Relaxed crystal structures

BeGaPSe (R3m), relaxed in r2SCAN:
{"group": "R3m", "cell": {"a": 3.778, "c": 18.408}, "sites": [["Be", "3a", 0, 0, 0], ["Ga", "3a", 0, 0, 0.4921], ["P", "3a", 0, 0, 0.1167], ["Se", "3a", 0, 0, 0.6268]]}
